Relaxed structures from a DFT study of SiH2I2 adsorbed on hydroxylated wurtzite ZnO(10-10), with 3.0 terminal OH, 3.0 bridging OH and 3.0 H2O per nm²

They can include metastable forms and reference structures, such as a clean host or a free molecule. Learned potentials proposed many of the starting structures, and made any amorphous part.

A slab (H34I2O80SiZn64), relaxed in r2SCAN+rVV10 with the first 88 atoms held:
181
Lattice="12.9027 0 0 0 10.3924 0 0 0 35" pbc="T T F"
H 1.854 4.167 5.003
H 8.318 4.17 5.008
H 1.847 9.373 5
H 8.319 9.37 5.009
H 6.069 4.037 5.57
H 12.515 4.037 5.569
H 6.075 9.238 5.571
H 12.517 9.236 5.568
O 1.286 4.003 5.761
O 5.088 4.026 5.765
O 7.744 4.007 5.762
O 11.533 4.026 5.764
O 1.282 9.206 5.76
O 5.092 9.226 5.764
O 7.747 9.205 5.763
O 11.533 9.224 5.76
H 4.942 3.122 6.176
H 11.389 3.121 6.174
H 4.946 8.321 6.171
H 11.388 8.32 6.169
H 1.544 2.453 6.562
H 7.999 2.456 6.565
H 1.546 7.647 6.561
H 8.002 7.651 6.565
O 4.84 1.925 7.349
O 11.291 1.925 7.347
Zn 1.596 5.087 7.326
Zn 8.048 5.091 7.327
O 4.841 7.121 7.347
O 11.292 7.121 7.347
Zn 1.595 10.286 7.326
Zn 8.048 10.287 7.33
Zn 4.858 0.016 7.388
Zn 11.307 0.016 7.384
O 1.598 1.899 7.387
O 8.049 1.902 7.389
Zn 4.857 5.213 7.388
Zn 11.308 5.212 7.388
O 1.599 7.095 7.386
O 8.051 7.097 7.39
Zn 3.285 2.573 8.286
Zn 6.37 2.577 8.334
Zn 9.738 2.574 8.288
Zn 12.822 2.575 8.333
O 3.223 4.545 8.29
O 9.675 4.546 8.292
Zn 3.287 7.769 8.285
Zn 6.372 7.772 8.333
Zn 9.739 7.77 8.288
Zn 12.823 7.772 8.332
O 3.223 9.742 8.289
O 9.676 9.742 8.292
O 0.008 4.541 8.365
O 6.46 4.542 8.366
O 0.007 9.737 8.365
O 6.46 9.737 8.367
O 3.217 1.942 10.145
O 9.669 1.943 10.146
O 3.217 7.139 10.144
O 9.669 7.139 10.147
O 0 1.941 10.18
O 6.451 1.942 10.181
Zn 0.002 5.164 10.217
Zn 3.221 5.161 10.169
Zn 6.453 5.164 10.218
Zn 9.673 5.161 10.171
O 0 7.138 10.18
O 6.451 7.138 10.181
Zn 0.001 10.359 10.217
Zn 3.221 10.357 10.169
Zn 6.452 10.36 10.218
Zn 9.673 10.357 10.171
Zn 1.617 2.58 11.08
Zn 4.825 2.575 11.082
Zn 8.068 2.58 11.08
Zn 11.278 2.576 11.082
O 1.624 4.546 11.136
O 4.824 4.545 11.131
O 8.075 4.546 11.136
O 11.277 4.545 11.132
Zn 1.617 7.777 11.079
Zn 4.826 7.771 11.081
Zn 8.068 7.777 11.08
Zn 11.279 7.772 11.082
O 1.623 9.742 11.136
O 4.824 9.74 11.131
O 8.075 9.743 11.136
O 11.276 9.74 11.132
O 8.039 7.157 12.94
Zn 8.06 0.003 12.982
O 1.607 1.963 12.955
O 4.834 1.958 12.953
O 8.052 1.968 12.951
O 11.294 1.959 12.953
Zn 1.621 5.192 12.989
Zn 4.827 5.189 12.986
Zn 8.047 5.191 12.981
Zn 11.289 5.185 12.979
O 1.628 7.162 12.967
O 4.818 7.162 12.976
O 11.297 7.157 12.953
Zn 1.625 10.383 12.994
Zn 4.826 10.374 12.988
Zn 11.295 10.382 12.981
Zn 9.658 7.793 13.843
Zn 3.221 2.604 13.88
Zn 6.445 2.576 13.906
Zn 9.672 2.578 13.882
Zn 12.9 2.575 13.911
O 9.664 4.549 13.873
O 0.006 4.553 13.901
O 6.443 4.554 13.915
Zn 0.008 7.782 13.889
Zn 6.445 7.788 13.905
O 3.222 9.726 13.925
O 0.007 9.755 13.916
O 6.455 9.763 13.909
O 9.672 9.761 13.896
O 3.22 4.585 13.955
Zn 3.22 7.755 13.966
Zn 9.742 0.017 15.742
O 3.236 1.961 15.712
O 9.668 1.977 15.735
Zn 9.719 5.181 15.71
O 9.644 7.143 15.676
Zn 6.409 0.003 15.768
Zn 12.82 0.007 15.773
O 6.458 1.976 15.782
O 12.874 1.971 15.787
Zn 3.296 5.186 15.825
Zn 6.392 5.189 15.764
Zn 12.828 5.172 15.75
O 0.013 7.145 15.762
O 6.46 7.158 15.763
Zn 3.322 10.39 15.766
O 3.194 7.159 15.888
Zn 11.242 7.832 16.587
Zn 1.618 2.437 16.742
Zn 4.83 2.618 16.714
O 1.599 4.472 16.666
O 8.063 4.52 16.693
O 11.262 4.552 16.683
O 4.87 9.74 16.706
O 8.078 9.701 16.682
O 11.276 9.724 16.699
O 1.607 9.751 16.67
Zn 8.074 2.513 16.77
Zn 11.273 2.641 16.762
O 4.853 4.537 16.758
Zn 8.075 7.691 16.756
Zn 1.571 7.783 16.767
Zn 4.868 7.845 16.769
H 8.154 5.084 17.508
H 1.681 10.287 17.516
H 8.116 10.256 17.508
H 1.457 4.66 17.616
H 11.197 5.672 17.765
H 4.787 0.544 17.94
H 11.154 0.513 17.915
H 5.042 5.619 17.858
O 11.136 6.598 18.208
O 2.006 1.371 18.284
O 4.62 1.448 18.328
O 8.347 1.402 18.317
O 10.997 1.412 18.321
O 5.264 6.534 18.266
O 8.524 6.638 18.307
H 3.623 1.434 18.495
H 10.015 1.421 18.517
H 10.172 6.655 18.502
H 12.805 6.815 18.579
O 0.868 7.044 18.566
H 4.704 6.709 19.038
H 1.509 1.627 19.07
H 7.778 1.559 19.075
H 7.934 6.752 19.057
H 2.906 5.648 19.584
I 0.286 4.105 19.861
Si 1.737 6.486 19.893
I 3.219 8.706 19.869
H 1.226 6.74 21.241

A slab (H34I2O80SiZn64), relaxed in r2SCAN+rVV10 with the first 88 atoms held:
181
Lattice="12.9027 0 0 0 10.3924 0 0 0 35" pbc="T T F"
H 1.854 4.167 5.003
H 8.318 4.17 5.008
H 1.847 9.373 5
H 8.319 9.37 5.009
H 6.069 4.037 5.57
H 12.515 4.037 5.569
H 6.075 9.238 5.571
H 12.517 9.236 5.568
O 1.286 4.003 5.761
O 5.088 4.026 5.765
O 7.744 4.007 5.762
O 11.533 4.026 5.764
O 1.282 9.206 5.76
O 5.092 9.226 5.764
O 7.747 9.205 5.763
O 11.533 9.224 5.76
H 4.942 3.122 6.176
H 11.389 3.121 6.174
H 4.946 8.321 6.171
H 11.388 8.32 6.169
H 1.544 2.453 6.562
H 7.999 2.456 6.565
H 1.546 7.647 6.561
H 8.002 7.651 6.565
O 4.84 1.925 7.349
O 11.291 1.925 7.347
Zn 1.596 5.087 7.326
Zn 8.048 5.091 7.327
O 4.841 7.121 7.347
O 11.292 7.121 7.347
Zn 1.595 10.286 7.326
Zn 8.048 10.287 7.33
Zn 4.858 0.016 7.388
Zn 11.307 0.016 7.384
O 1.598 1.899 7.387
O 8.049 1.902 7.389
Zn 4.857 5.213 7.388
Zn 11.308 5.212 7.388
O 1.599 7.095 7.386
O 8.051 7.097 7.39
Zn 3.285 2.573 8.286
Zn 6.37 2.577 8.334
Zn 9.738 2.574 8.288
Zn 12.822 2.575 8.333
O 3.223 4.545 8.29
O 9.675 4.546 8.292
Zn 3.287 7.769 8.285
Zn 6.372 7.772 8.333
Zn 9.739 7.77 8.288
Zn 12.823 7.772 8.332
O 3.223 9.742 8.289
O 9.676 9.742 8.292
O 0.008 4.541 8.365
O 6.46 4.542 8.366
O 0.007 9.737 8.365
O 6.46 9.737 8.367
O 3.217 1.942 10.145
O 9.669 1.943 10.146
O 3.217 7.139 10.144
O 9.669 7.139 10.147
O 0 1.941 10.18
O 6.451 1.942 10.181
Zn 0.002 5.164 10.217
Zn 3.221 5.161 10.169
Zn 6.453 5.164 10.218
Zn 9.673 5.161 10.171
O 0 7.138 10.18
O 6.451 7.138 10.181
Zn 0.001 10.359 10.217
Zn 3.221 10.357 10.169
Zn 6.452 10.36 10.218
Zn 9.673 10.357 10.171
Zn 1.617 2.58 11.08
Zn 4.825 2.575 11.082
Zn 8.068 2.58 11.08
Zn 11.278 2.576 11.082
O 1.624 4.546 11.136
O 4.824 4.545 11.131
O 8.075 4.546 11.136
O 11.277 4.545 11.132
Zn 1.617 7.777 11.079
Zn 4.826 7.771 11.081
Zn 8.068 7.777 11.08
Zn 11.279 7.772 11.082
O 1.623 9.742 11.136
O 4.824 9.74 11.131
O 8.075 9.743 11.136
O 11.276 9.74 11.132
O 1.601 7.158 12.949
O 1.597 1.963 12.95
O 4.833 1.959 12.952
O 8.051 1.966 12.957
O 11.296 1.961 12.953
Zn 1.61 5.19 12.989
Zn 4.84 5.182 12.987
Zn 8.058 5.193 12.992
Zn 11.289 5.188 12.986
O 4.842 7.153 12.957
O 8.054 7.161 12.961
O 11.285 7.159 12.962
Zn 1.61 10.388 12.987
Zn 4.83 10.379 12.978
Zn 8.063 10.384 12.99
Zn 11.297 10.381 12.979
Zn 0 2.578 13.917
Zn 3.212 2.583 13.882
Zn 6.438 2.595 13.893
Zn 9.676 2.607 13.859
O -0.001 4.555 13.92
O 3.221 4.555 13.906
O 6.454 4.57 13.942
O 9.671 4.578 13.927
Zn 0 7.782 13.903
Zn 3.219 7.776 13.884
Zn 6.444 7.763 13.922
Zn 9.667 7.767 13.905
O 3.218 9.749 13.903
O 6.447 9.74 13.899
O 9.681 9.739 13.889
O 0.004 9.76 13.926
Zn 9.806 0.018 15.715
O 3.198 1.951 15.723
O 9.699 1.977 15.706
O 3.214 7.154 15.729
Zn 6.326 10.377 15.743
O 6.401 1.953 15.76
O 12.9 1.969 15.793
Zn 3.298 5.191 15.755
Zn 6.379 5.185 15.818
Zn 9.737 5.186 15.791
Zn 12.843 5.189 15.773
O 6.457 7.158 15.813
O 9.646 7.156 15.783
O 12.893 7.16 15.768
Zn 3.286 10.38 15.753
Zn 12.851 10.389 15.786
O 8.076 9.799 16.555
Zn 8.049 2.426 16.651
Zn 4.793 2.63 16.713
Zn 11.283 2.644 16.716
O 1.614 4.51 16.687
O 4.825 4.533 16.741
O 8.065 4.476 16.678
Zn 4.815 7.811 16.749
Zn 11.28 7.833 16.709
O 1.615 9.702 16.7
O 4.82 9.719 16.726
O 11.298 9.739 16.731
Zn 1.62 2.51 16.776
O 11.293 4.556 16.751
Zn 1.612 7.696 16.753
Zn 8.058 7.754 16.76
H 1.654 5.083 17.506
H 8.131 10.159 17.458
H 1.667 10.26 17.524
H 8.108 4.647 17.647
H 4.725 0.521 17.905
H 11.206 0.529 17.904
H 11.318 5.683 17.88
H 4.681 5.732 17.964
O 1.924 1.409 18.323
O 4.584 1.428 18.309
O 11.088 1.436 18.322
O 1.869 6.59 18.306
O 4.505 6.638 18.343
O 11.376 6.601 18.317
O 8.428 1.707 18.406
H 3.608 1.44 18.526
H 3.519 6.637 18.522
H 10.129 1.464 18.574
H 10.579 6.709 18.868
H 7.716 1.399 18.982
H 1.249 6.726 19.028
H 1.365 1.569 19.088
H 8.474 3.158 19.099
I 8.16 7.707 19.305
O 8.367 4.124 19.361
H 6.087 5.045 20.157
Si 7.346 4.423 20.607
I 6.719 2.24 21.59
H 8.01 5.194 21.674

A slab (H34I2O80SiZn64), relaxed in r2SCAN+rVV10 with the first 88 atoms held:
181
Lattice="12.9027 0 0 0 10.3924 0 0 0 35" pbc="T T F"
H 1.854 4.167 5.003
H 8.318 4.17 5.008
H 1.847 9.373 5
H 8.319 9.37 5.009
H 6.069 4.037 5.57
H 12.515 4.037 5.569
H 6.075 9.238 5.571
H 12.517 9.236 5.568
O 1.286 4.003 5.761
O 5.088 4.026 5.765
O 7.744 4.007 5.762
O 11.533 4.026 5.764
O 1.282 9.206 5.76
O 5.092 9.226 5.764
O 7.747 9.205 5.763
O 11.533 9.224 5.76
H 4.942 3.122 6.176
H 11.389 3.121 6.174
H 4.946 8.321 6.171
H 11.388 8.32 6.169
H 1.544 2.453 6.562
H 7.999 2.456 6.565
H 1.546 7.647 6.561
H 8.002 7.651 6.565
O 4.84 1.925 7.349
O 11.291 1.925 7.347
Zn 1.596 5.087 7.326
Zn 8.048 5.091 7.327
O 4.841 7.121 7.347
O 11.292 7.121 7.347
Zn 1.595 10.286 7.326
Zn 8.048 10.287 7.33
Zn 4.858 0.016 7.388
Zn 11.307 0.016 7.384
O 1.598 1.899 7.387
O 8.049 1.902 7.389
Zn 4.857 5.213 7.388
Zn 11.308 5.212 7.388
O 1.599 7.095 7.386
O 8.051 7.097 7.39
Zn 3.285 2.573 8.286
Zn 6.37 2.577 8.334
Zn 9.738 2.574 8.288
Zn 12.822 2.575 8.333
O 3.223 4.545 8.29
O 9.675 4.546 8.292
Zn 3.287 7.769 8.285
Zn 6.372 7.772 8.333
Zn 9.739 7.77 8.288
Zn 12.823 7.772 8.332
O 3.223 9.742 8.289
O 9.676 9.742 8.292
O 0.008 4.541 8.365
O 6.46 4.542 8.366
O 0.007 9.737 8.365
O 6.46 9.737 8.367
O 3.217 1.942 10.145
O 9.669 1.943 10.146
O 3.217 7.139 10.144
O 9.669 7.139 10.147
O 0 1.941 10.18
O 6.451 1.942 10.181
Zn 0.002 5.164 10.217
Zn 3.221 5.161 10.169
Zn 6.453 5.164 10.218
Zn 9.673 5.161 10.171
O 0 7.138 10.18
O 6.451 7.138 10.181
Zn 0.001 10.359 10.217
Zn 3.221 10.357 10.169
Zn 6.452 10.36 10.218
Zn 9.673 10.357 10.171
Zn 1.617 2.58 11.08
Zn 4.825 2.575 11.082
Zn 8.068 2.58 11.08
Zn 11.278 2.576 11.082
O 1.624 4.546 11.136
O 4.824 4.545 11.131
O 8.075 4.546 11.136
O 11.277 4.545 11.132
Zn 1.617 7.777 11.079
Zn 4.826 7.771 11.081
Zn 8.068 7.777 11.08
Zn 11.279 7.772 11.082
O 1.623 9.742 11.136
O 4.824 9.74 11.131
O 8.075 9.743 11.136
O 11.276 9.74 11.132
O 8.052 1.963 12.947
O 8.059 7.157 12.947
O 1.603 1.964 12.962
O 4.829 1.964 12.96
O 11.292 1.956 12.952
Zn 1.614 5.189 12.993
Zn 4.828 5.183 12.988
Zn 8.056 5.19 12.989
Zn 11.285 5.186 12.982
O 1.603 7.16 12.958
O 4.839 7.155 12.954
O 11.301 7.157 12.961
Zn 1.608 10.384 12.991
Zn 4.837 10.384 12.979
Zn 8.065 10.389 12.986
Zn 11.287 10.376 12.982
Zn 3.215 2.591 13.896
Zn 6.45 2.593 13.892
Zn 9.67 2.58 13.881
Zn 12.892 2.587 13.906
O -0.001 4.562 13.918
O 3.218 4.562 13.934
O 6.445 4.568 13.927
O 9.668 4.552 13.896
Zn 0.001 7.766 13.929
Zn 3.222 7.777 13.882
Zn 6.456 7.774 13.896
Zn 9.673 7.78 13.88
O 12.901 9.743 13.915
O 3.225 9.754 13.909
O 6.452 9.752 13.907
O 9.671 9.752 13.904
Zn 3.325 0.015 15.746
O 9.658 1.952 15.722
Zn 9.739 5.184 15.744
O 9.671 7.149 15.721
O 3.235 7.153 15.738
Zn 6.411 0.002 15.754
O 3.223 1.976 15.768
O 6.448 1.972 15.756
O 12.876 1.961 15.78
Zn 3.291 5.188 15.797
Zn 6.376 5.197 15.79
Zn 12.818 5.173 15.783
O 0.022 7.147 15.822
O 6.463 7.166 15.768
Zn 9.747 10.38 15.757
Zn 12.782 10.389 15.762
O 1.608 9.749 16.593
Zn 1.599 2.481 16.734
Zn 8.065 2.509 16.747
Zn 11.254 2.616 16.737
Zn 4.848 2.659 16.7
O 1.601 4.491 16.656
O 8.06 4.51 16.685
O 11.27 4.522 16.718
Zn 1.642 7.731 16.723
Zn 11.27 7.812 16.728
Zn 4.852 7.854 16.674
O 8.064 9.702 16.683
O 11.274 9.717 16.735
O 4.855 9.766 16.728
O 4.836 4.563 16.77
Zn 8.082 7.701 16.761
H 8.11 5.07 17.509
H 1.61 10.117 17.499
H 8.102 10.276 17.501
H 1.469 4.739 17.611
H 4.928 0.501 17.839
H 11.158 5.697 17.888
H 11.134 0.546 17.983
H 4.756 5.803 17.973
O 4.983 1.412 18.299
O 8.309 1.393 18.296
O 10.937 1.453 18.341
O 8.357 6.594 18.31
O 11.01 6.6 18.303
O 4.742 6.729 18.346
H 9.949 1.442 18.511
H 10.032 6.614 18.51
H 3.811 6.92 18.635
O 2.179 7.449 18.563
H 4.177 1.475 18.844
H 7.68 1.526 19.011
H 1.522 6.234 18.967
O 1.067 5.305 19.093
H 7.781 6.756 19.062
I 1.601 1.625 19.174
H 1.875 8.111 19.194
H 11.813 4.413 20.136
Si 0.206 5.05 20.449
H 0.954 4.272 21.458
I 12.69 7.245 21.503
